Relaxed structures from a DFT study of interstitial H at the Frank partial of interstitial type in Si (Fd-3m)

They can include metastable forms and reference structures, such as a clean host or a free molecule. Learned potentials proposed many of the starting structures, and made any amorphous part.

The defect in the dipole's cell (HSi624, net moment 1 μB), relaxed in r2SCAN:
625
Lattice="20.0514 -20.3168 -0.0005 20.2121 20.3168 -0.0013 0 0 15.3992" pbc="T T T"
Si 25.357 -12.391 0.02
Si 18.647 -9.759 0.018
Si 14.114 -9.166 0.002
Si 20.896 -9.009 0.038
Si 14.133 -6.774 0.041
Si 27.835 2.93 0.035
Si 25.555 6.797 0.028
Si 18.797 9.021 0.037
Si 21.045 9.772 0.014
Si 14.339 12.398 0.024
Si 25.373 -10.047 0.058
Si 27.657 -9.519 0.102
Si 27.655 -7.136 0.117
Si 20.922 -6.657 0.077
Si 29.921 -6.564 0.135
Si 23.201 -5.968 0.097
Si 16.367 -5.9 0.066
Si 23.242 -3.59 0.135
Si 16.38 -3.52 0.116
Si 11.799 -2.813 0.119
Si 18.658 -2.739 0.124
Si 27.57 0.498 0.1
Si 21.028 2.752 0.118
Si 23.303 3.538 0.102
Si 16.448 3.604 0.136
Si 23.323 5.918 0.056
Si 16.492 5.98 0.097
Si 9.776 6.563 0.131
Si 18.771 6.67 0.074
Si 12.041 7.142 0.118
Si 12.039 9.523 0.103
Si 14.322 10.055 0.059
Si 29.944 -4.168 0.177
Si 25.53 -2.875 0.154
Si 18.704 -0.366 0.186
Si 25.424 -0.448 0.208
Si 20.977 0.379 0.179
Si 14.162 2.894 0.165
Si 9.757 4.166 0.176
Si 14.173 0.472 0.277
Si 11.914 -0.295 0.425
Si 8.304 -1.339 1.472
H 28.318 -0.02 1.457
Si 31.34 1.314 1.532
Si 6.017 -1.136 1.598
Si 33.643 1.139 1.621
Si 35.865 -1.949 1.74
Si 33.758 -1.122 1.657
Si 5.955 1.126 1.656
Si 3.846 1.957 1.741
Si 37.815 1.978 1.74
Si 22.095 18.35 1.734
Si 19.75 -19.147 1.755
Si 17.56 -15.997 1.839
Si 6.388 -4.768 1.839
Si 8.505 -3.635 1.838
Si 31.173 3.628 1.837
Si 33.293 4.773 1.838
Si 22.133 16.009 1.835
Si 19.949 19.159 1.754
Si 24.118 -16.06 1.87
Si 19.755 -15.203 1.856
Si 26.442 -13.25 1.944
Si 13.073 -13.215 1.866
Si 19.753 -12.872 1.898
Si 15.258 -12.236 1.888
Si 21.988 -12.143 1.919
Si 15.27 -9.877 1.924
Si 10.808 -9.576 1.89
Si 17.499 -9.02 1.946
Si 10.856 -7.197 1.886
Si 33.334 -4.738 1.909
Si 35.628 -4.248 1.874
Si 6.362 4.741 1.898
Si 28.838 7.21 1.884
Si 22.193 9.033 1.941
Si 28.886 9.59 1.887
Si 24.421 9.892 1.918
Si 17.707 12.154 1.92
Si 24.431 12.249 1.884
Si 19.941 12.884 1.896
Si 26.615 13.223 1.863
Si 13.256 13.254 1.95
Si 19.939 15.216 1.855
Si 28.74 -10.439 2.031
Si 22.011 -9.807 1.96
Si 24.287 -9.18 1.985
Si 31.006 -7.5 2.046
Si 24.31 -6.816 2.019
Si 17.518 -6.657 1.986
Si 26.592 -6.195 2.043
Si 12.977 -6.033 1.969
Si 19.78 -5.882 2.005
Si 12.967 -3.596 2.034
Si 19.812 -3.517 2.045
Si 15.226 -2.737 2.048
Si 24.461 2.758 2.033
Si 19.879 3.531 2.041
Si 26.719 3.619 2.014
Si 19.913 5.894 2.001
Si 26.712 6.054 1.957
Si 13.106 6.207 2.046
Si 22.174 6.672 1.979
Si 15.386 6.827 2.019
Si 8.694 7.498 2.041
Si 15.409 9.19 1.985
Si 17.684 9.819 1.959
Si 10.956 10.44 2.032
Si 26.623 -3.785 2.081
Si 22.101 -2.785 2.063
Si 22.122 -0.408 2.112
Si 17.567 0.422 2.119
Si 17.592 2.798 2.063
Si 10.79 3.157 2.135
Si 13.069 3.8 2.081
Si 28.927 -3.242 2.181
Si 15.302 -0.341 2.174
Si 24.387 0.363 2.16
Si 10.877 0.719 2.424
Si 29.016 -0.934 2.801
Si 8.827 -0.068 3.335
Si 5.04 -1.927 3.545
Si 30.99 0.051 3.461
Si 32.638 -1.611 3.614
Si 2.887 -1.157 3.649
Si 7.154 1.597 3.576
Si 34.649 1.932 3.558
Si 20.761 -18.342 3.684
Si 36.851 -1.145 3.671
Si 2.848 1.156 3.665
Si 36.807 1.169 3.652
Si 18.937 18.355 3.683
Si 20.831 -16 3.776
Si 23.047 -15.261 3.798
Si 16.461 -15.232 3.768
Si 16.427 -12.909 3.808
Si 23.078 -12.948 3.841
Si 18.641 -12.1 3.826
Si 11.955 -10.235 3.815
Si 9.707 -6.542 3.801
Si 5.184 -4.216 3.754
Si 9.728 -4.152 3.786
Si 32.259 -3.884 3.837
Si 7.444 3.882 3.819
Si 29.964 4.163 3.784
Si 34.504 4.224 3.753
Si 29.987 6.554 3.799
Si 32.12 7.717 3.795
Si 25.578 9.182 3.845
Si 27.74 10.248 3.812
Si 21.052 12.112 3.824
Si 27.785 12.612 3.792
Si 23.264 12.922 3.804
Si 16.618 12.957 3.843
Si 23.228 15.243 3.765
Si 16.648 15.271 3.801
Si 18.863 16.013 3.776
Si 25.358 -12.391 3.87
Si 25.374 -10.048 3.908
Si 18.647 -9.76 3.867
Si 14.115 -9.166 3.852
Si 20.896 -9.01 3.888
Si 14.133 -6.774 3.891
Si 20.922 -6.659 3.926
Si 23.202 -5.971 3.947
Si 16.368 -5.9 3.915
Si 27.903 2.823 3.942
Si 23.325 5.915 3.907
Si 16.492 5.98 3.947
Si 18.771 6.67 3.923
Si 25.558 6.79 3.881
Si 18.797 9.021 3.886
Si 21.045 9.772 3.863
Si 14.322 10.054 3.909
Si 14.34 12.397 3.875
Si 27.658 -9.517 3.952
Si 27.661 -7.134 3.968
Si 29.936 -6.591 4.003
Si 23.244 -3.595 3.985
Si 16.381 -3.519 3.965
Si 25.531 -2.886 4.015
Si 11.799 -2.813 3.968
Si 18.659 -2.738 3.974
Si 18.709 -0.366 4.035
Si 20.984 0.379 4.031
Si 21.032 2.751 3.968
Si 14.163 2.894 4.015
Si 23.31 3.534 3.955
Si 16.448 3.604 3.985
Si 9.756 4.166 4.026
Si 9.776 6.562 3.981
Si 12.04 7.142 3.969
Si 12.038 9.523 3.955
Si 29.953 -4.206 4.071
Si 25.524 -0.468 4.104
Si 14.173 0.472 4.126
Si 11.913 -0.295 4.274
Si 27.78 0.301 4.33
Si 8.303 -1.339 5.322
Si 6.016 -1.135 5.448
Si 31.451 1.36 5.397
Si 5.954 1.126 5.506
Si 33.729 1.144 5.491
Si 19.748 -19.146 5.604
Si 35.89 -1.955 5.614
Si 33.792 -1.118 5.553
Si 3.845 1.957 5.591
Si 37.812 1.979 5.589
Si 22.093 18.352 5.583
Si 19.947 19.16 5.605
Si 24.117 -16.06 5.72
Si 17.558 -15.996 5.688
Si 19.754 -15.203 5.705
Si 13.081 -13.209 5.717
Si 19.753 -12.872 5.747
Si 15.263 -12.232 5.738
Si 10.808 -9.577 5.738
Si 10.856 -7.197 5.735
Si 6.388 -4.768 5.688
Si 35.635 -4.252 5.728
Si 8.505 -3.635 5.688
Si 31.193 3.656 5.689
Si 6.361 4.741 5.748
Si 33.31 4.783 5.691
Si 28.838 7.21 5.732
Si 28.886 9.589 5.736
Si 24.431 12.248 5.732
Si 19.94 12.885 5.745
Si 26.615 13.223 5.712
Si 19.939 15.216 5.705
Si 22.132 16.011 5.683
Si 26.441 -13.251 5.794
Si 21.988 -12.143 5.769
Si 15.272 -9.875 5.774
Si 22.01 -9.808 5.81
Si 24.286 -9.181 5.834
Si 17.5 -9.019 5.795
Si 17.518 -6.657 5.836
Si 12.977 -6.033 5.818
Si 33.34 -4.741 5.76
Si 26.717 6.044 5.806
Si 22.174 6.671 5.829
Si 22.193 9.033 5.79
Si 15.409 9.19 5.836
Si 17.684 9.819 5.808
Si 24.421 9.891 5.767
Si 17.707 12.154 5.77
Si 13.259 13.251 5.804
Si 28.741 -10.439 5.881
Si 31.011 -7.513 5.91
Si 24.31 -6.817 5.869
Si 26.591 -6.199 5.895
Si 19.781 -5.882 5.854
Si 26.627 -3.792 5.932
Si 12.967 -3.596 5.883
Si 19.813 -3.518 5.894
Si 22.101 -2.787 5.912
Si 15.226 -2.737 5.897
Si 24.468 2.749 5.884
Si 17.592 2.798 5.912
Si 19.879 3.531 5.89
Si 26.729 3.605 5.862
Si 13.068 3.8 5.93
Si 19.913 5.894 5.85
Si 13.106 6.207 5.897
Si 15.385 6.827 5.869
Si 8.693 7.498 5.891
Si 10.959 10.432 5.891
Si 28.905 -3.15 6.001
Si 22.127 -0.41 5.961
Si 15.302 -0.342 6.023
Si 17.568 0.422 5.967
Si 24.395 0.353 6.005
Si 10.79 3.157 5.985
Si 28.824 -0.712 6.307
Si 10.876 0.719 6.273
Si 8.826 -0.067 7.184
Si 30.874 0.071 7.223
Si 5.04 -1.926 7.395
Si 32.55 -1.593 7.445
Si 7.153 1.597 7.426
Si 34.684 1.943 7.433
Si 20.759 -18.342 7.535
Si 2.885 -1.157 7.5
Si 36.871 -1.144 7.537
Si 2.846 1.156 7.516
Si 36.832 1.169 7.518
Si 18.952 18.353 7.543
Si 20.831 -16 7.626
Si 23.047 -15.261 7.647
Si 16.468 -15.226 7.62
Si 9.708 -6.542 7.65
Si 5.184 -4.215 7.604
Si 9.728 -4.152 7.635
Si 29.965 4.165 7.635
Si 34.513 4.233 7.61
Si 29.985 6.556 7.649
Si 32.121 7.717 7.644
Si 27.785 12.613 7.641
Si 23.227 15.245 7.613
Si 18.866 16.011 7.628
Si 16.432 -12.905 7.66
Si 23.078 -12.948 7.691
Si 25.357 -12.391 7.72
Si 18.644 -12.098 7.677
Si 11.954 -10.235 7.665
Si 18.649 -9.758 7.717
Si 14.114 -9.167 7.702
Si 20.898 -9.008 7.738
Si 14.133 -6.774 7.74
Si 32.251 -3.878 7.678
Si 7.444 3.882 7.669
Si 25.559 6.789 7.726
Si 18.796 9.021 7.735
Si 25.578 9.182 7.693
Si 21.043 9.773 7.711
Si 27.74 10.248 7.66
Si 21.051 12.114 7.673
Si 14.341 12.396 7.728
Si 23.262 12.925 7.651
Si 16.619 12.956 7.696
Si 16.65 15.269 7.655
Si 25.373 -10.048 7.757
Si 27.658 -9.518 7.802
Si 27.656 -7.136 7.818
Si 20.923 -6.658 7.776
Si 29.922 -6.56 7.839
Si 23.202 -5.969 7.796
Si 16.367 -5.9 7.764
Si 23.244 -3.592 7.835
Si 16.38 -3.52 7.814
Si 11.799 -2.813 7.817
Si 18.658 -2.739 7.823
Si 21.033 2.751 7.817
Si 27.892 2.829 7.804
Si 23.311 3.533 7.802
Si 16.446 3.604 7.833
Si 23.325 5.913 7.755
Si 16.491 5.98 7.796
Si 9.776 6.562 7.831
Si 18.769 6.671 7.771
Si 12.041 7.138 7.822
Si 12.04 9.517 7.81
Si 14.323 10.053 7.761
Si 29.938 -4.162 7.888
Si 25.53 -2.882 7.862
Si 18.708 -0.366 7.883
Si 20.983 0.378 7.877
Si 14.161 2.894 7.863
Si 9.756 4.165 7.875
Si 25.521 -0.458 7.965
Si 14.17 0.472 7.973
Si 11.911 -0.296 8.122
Si 27.78 0.312 8.138
Si 8.305 -1.338 9.171
Si 31.392 1.346 9.204
Si 6.017 -1.136 9.297
Si 33.681 1.145 9.319
Si 33.743 -1.117 9.376
Si 5.953 1.126 9.356
Si 3.844 1.957 9.442
Si 22.1 18.35 9.438
Si 19.758 -19.146 9.462
Si 17.563 -15.994 9.54
Si 6.388 -4.767 9.537
Si 8.506 -3.634 9.537
Si 35.853 -1.948 9.451
Si 37.825 1.981 9.452
Si 31.188 3.647 9.538
Si 33.306 4.781 9.542
Si 22.135 16.008 9.535
Si 19.956 19.16 9.462
Si 24.117 -16.06 9.57
Si 19.757 -15.202 9.557
Si 26.442 -13.25 9.644
Si 13.079 -13.209 9.567
Si 19.754 -12.871 9.598
Si 15.262 -12.232 9.588
Si 21.989 -12.143 9.619
Si 15.271 -9.875 9.624
Si 10.808 -9.576 9.588
Si 17.5 -9.019 9.645
Si 10.855 -7.197 9.585
Si 33.332 -4.734 9.607
Si 35.628 -4.248 9.575
Si 6.361 4.741 9.597
Si 28.837 7.213 9.582
Si 22.191 9.036 9.637
Si 28.886 9.592 9.585
Si 24.417 9.899 9.609
Si 17.709 12.153 9.622
Si 24.429 12.254 9.578
Si 19.942 12.884 9.597
Si 26.615 13.224 9.561
Si 19.941 15.214 9.556
Si 28.74 -10.439 9.73
Si 22.01 -9.807 9.66
Si 24.286 -9.18 9.684
Si 31.002 -7.493 9.748
Si 24.308 -6.817 9.719
Si 17.517 -6.657 9.686
Si 26.588 -6.198 9.745
Si 12.976 -6.033 9.668
Si 19.779 -5.882 9.704
Si 12.966 -3.596 9.732
Si 19.81 -3.518 9.744
Si 15.225 -2.738 9.746
Si 24.462 2.753 9.735
Si 19.874 3.532 9.735
Si 26.721 3.618 9.713
Si 19.909 5.896 9.697
Si 26.712 6.055 9.657
Si 13.107 6.204 9.748
Si 22.17 6.674 9.673
Si 15.386 6.826 9.719
Si 8.694 7.498 9.741
Si 15.41 9.188 9.686
Si 17.685 9.818 9.659
Si 10.955 10.444 9.735
Si 13.253 13.258 9.65
Si 26.624 -3.789 9.778
Si 28.902 -3.146 9.844
Si 22.097 -2.786 9.761
Si 22.118 -0.409 9.811
Si 17.559 0.422 9.811
Si 17.588 2.798 9.759
Si 10.79 3.157 9.835
Si 13.069 3.798 9.781
Si 15.297 -0.342 9.87
Si 24.384 0.356 9.857
Si 28.82 -0.704 10.125
Si 10.877 0.719 10.123
Si 8.828 -0.068 11.034
Si 30.863 0.077 11.068
Si 5.046 -1.927 11.246
Si 32.54 -1.587 11.293
Si 7.155 1.597 11.275
Si 34.648 1.935 11.268
Si 20.765 -18.341 11.391
Si 2.893 -1.157 11.351
Si 36.848 -1.144 11.375
Si 2.85 1.155 11.37
Si 36.805 1.169 11.359
Si 18.935 18.354 11.386
Si 20.832 -15.999 11.478
Si 23.049 -15.261 11.498
Si 16.465 -15.229 11.47
Si 16.429 -12.907 11.509
Si 23.078 -12.947 11.541
Si 18.642 -12.099 11.527
Si 11.955 -10.233 11.515
Si 9.707 -6.541 11.5
Si 5.186 -4.217 11.454
Si 9.728 -4.151 11.485
Si 32.248 -3.873 11.529
Si 7.444 3.882 11.519
Si 29.964 4.17 11.482
Si 34.51 4.227 11.457
Si 29.987 6.56 11.497
Si 32.121 7.72 11.494
Si 25.57 9.199 11.536
Si 27.738 10.252 11.51
Si 21.053 12.112 11.524
Si 27.785 12.615 11.491
Si 23.265 12.921 11.503
Si 16.617 12.958 11.543
Si 23.229 15.242 11.465
Si 16.648 15.271 11.502
Si 18.863 16.012 11.476
Si 25.358 -12.39 11.57
Si 25.373 -10.047 11.607
Si 18.647 -9.759 11.567
Si 14.115 -9.166 11.552
Si 20.896 -9.01 11.587
Si 14.133 -6.774 11.59
Si 20.92 -6.659 11.626
Si 23.199 -5.97 11.646
Si 16.367 -5.9 11.614
Si 27.887 2.844 11.649
Si 23.295 3.542 11.644
Si 23.317 5.922 11.601
Si 16.492 5.979 11.646
Si 18.77 6.67 11.622
Si 25.543 6.815 11.563
Si 18.798 9.02 11.586
Si 21.045 9.772 11.562
Si 14.322 10.055 11.609
Si 14.338 12.398 11.574
Si 27.657 -9.518 11.651
Si 27.654 -7.135 11.667
Si 29.918 -6.554 11.687
Si 29.934 -4.154 11.736
Si 23.24 -3.593 11.683
Si 16.379 -3.521 11.664
Si 25.524 -2.882 11.708
Si 11.799 -2.813 11.668
Si 18.656 -2.739 11.672
Si 18.692 -0.367 11.727
Si 20.957 0.381 11.715
Si 21.021 2.754 11.662
Si 14.162 2.893 11.714
Si 16.448 3.604 11.684
Si 9.757 4.165 11.725
Si 9.776 6.562 11.681
Si 12.04 7.142 11.668
Si 12.038 9.523 11.654
Si 25.51 -0.459 11.808
Si 14.173 0.472 11.825
Si 11.914 -0.296 11.973
Si 27.772 0.32 11.954
Si 8.307 -1.339 13.022
Si 6.02 -1.136 13.149
Si 31.376 1.338 13.068
Si 33.736 -1.117 13.225
Si 5.958 1.126 13.207
Si 33.668 1.144 13.172
Si 19.744 -19.146 13.308
Si 35.847 -1.946 13.3
Si 3.85 1.958 13.293
Si 37.806 1.979 13.296
Si 22.097 18.35 13.283
Si 19.951 19.16 13.303
Si 24.119 -16.059 13.42
Si 17.559 -15.996 13.39
Si 19.754 -15.203 13.406
Si 13.077 -13.211 13.416
Si 19.752 -12.872 13.448
Si 15.261 -12.234 13.438
Si 10.808 -9.572 13.438
Si 10.856 -7.195 13.435
Si 6.389 -4.768 13.389
Si 35.629 -4.247 13.423
Si 8.506 -3.635 13.388
Si 31.187 3.644 13.382
Si 6.362 4.741 13.447
Si 33.305 4.779 13.39
Si 28.837 7.22 13.428
Si 28.887 9.596 13.434
Si 24.431 12.249 13.433
Si 19.941 12.884 13.445
Si 26.615 13.223 13.413
Si 19.939 15.215 13.405
Si 22.133 16.008 13.384
Si 26.442 -13.25 13.494
Si 21.987 -12.144 13.469
Si 15.27 -9.876 13.474
Si 22.009 -9.809 13.51
Si 24.284 -9.182 13.534
Si 17.499 -9.02 13.495
Si 17.516 -6.658 13.536
Si 12.977 -6.032 13.519
Si 33.334 -4.735 13.453
Si 26.683 3.674 13.519
Si 26.699 6.093 13.484
Si 22.172 6.673 13.528
Si 22.192 9.035 13.49
Si 15.41 9.189 13.535
Si 17.685 9.818 13.509
Si 24.42 9.894 13.467
Si 17.708 12.154 13.469
Si 13.254 13.257 13.499
Si 28.74 -10.438 13.58
Si 31.003 -7.495 13.594
Si 24.305 -6.818 13.568
Si 26.585 -6.202 13.595
Si 19.778 -5.883 13.554
Si 26.615 -3.795 13.625
Si 12.967 -3.595 13.583
Si 19.808 -3.52 13.594
Si 22.094 -2.787 13.609
Si 15.226 -2.737 13.597
Si 22.082 -0.41 13.641
Si 17.59 2.798 13.612
Si 24.442 2.762 13.572
Si 19.876 3.531 13.589
Si 13.069 3.8 13.63
Si 19.911 5.895 13.55
Si 13.107 6.206 13.596
Si 15.386 6.826 13.569
Si 8.694 7.499 13.59
Si 10.955 10.443 13.582
Si 28.887 -3.148 13.695
Si 15.301 -0.342 13.723
Si 17.565 0.422 13.667
Si 24.327 0.364 13.668
Si 10.791 3.157 13.685
Si 28.812 -0.699 13.93
Si 10.879 0.719 13.974
Si 8.83 -0.068 14.885
Si 30.836 0.057 14.932
Si 5.041 -1.927 15.095
Si 32.531 -1.593 15.141
Si 7.157 1.597 15.126
Si 34.637 1.933 15.122
Si 20.762 -18.342 15.234
Si 2.887 -1.158 15.199
Si 36.859 -1.144 15.216
Si 2.848 1.155 15.215
Si 36.798 1.169 15.211
Si 18.943 18.354 15.231
Si 20.831 -16 15.326
Si 23.048 -15.261 15.347
Si 16.463 -15.231 15.32
Si 5.185 -4.216 15.304
Si 9.729 -4.152 15.336
Si 29.966 4.172 15.323
Si 34.505 4.226 15.308
Si 29.984 6.561 15.345
Si 32.119 7.719 15.342
Si 27.786 12.613 15.342
Si 23.228 15.243 15.314
Si 18.863 16.012 15.326
Si 16.427 -12.909 15.359
Si 23.078 -12.948 15.391
Si 18.641 -12.1 15.377
Si 11.953 -10.233 15.364
Si 9.708 -6.542 15.35
Si 32.255 -3.881 15.377
Si 7.445 3.882 15.369
Si 25.577 9.187 15.395
Si 27.74 10.249 15.361
Si 21.052 12.113 15.374
Si 23.264 12.922 15.354
Si 16.618 12.958 15.392
Si 16.647 15.271 15.351
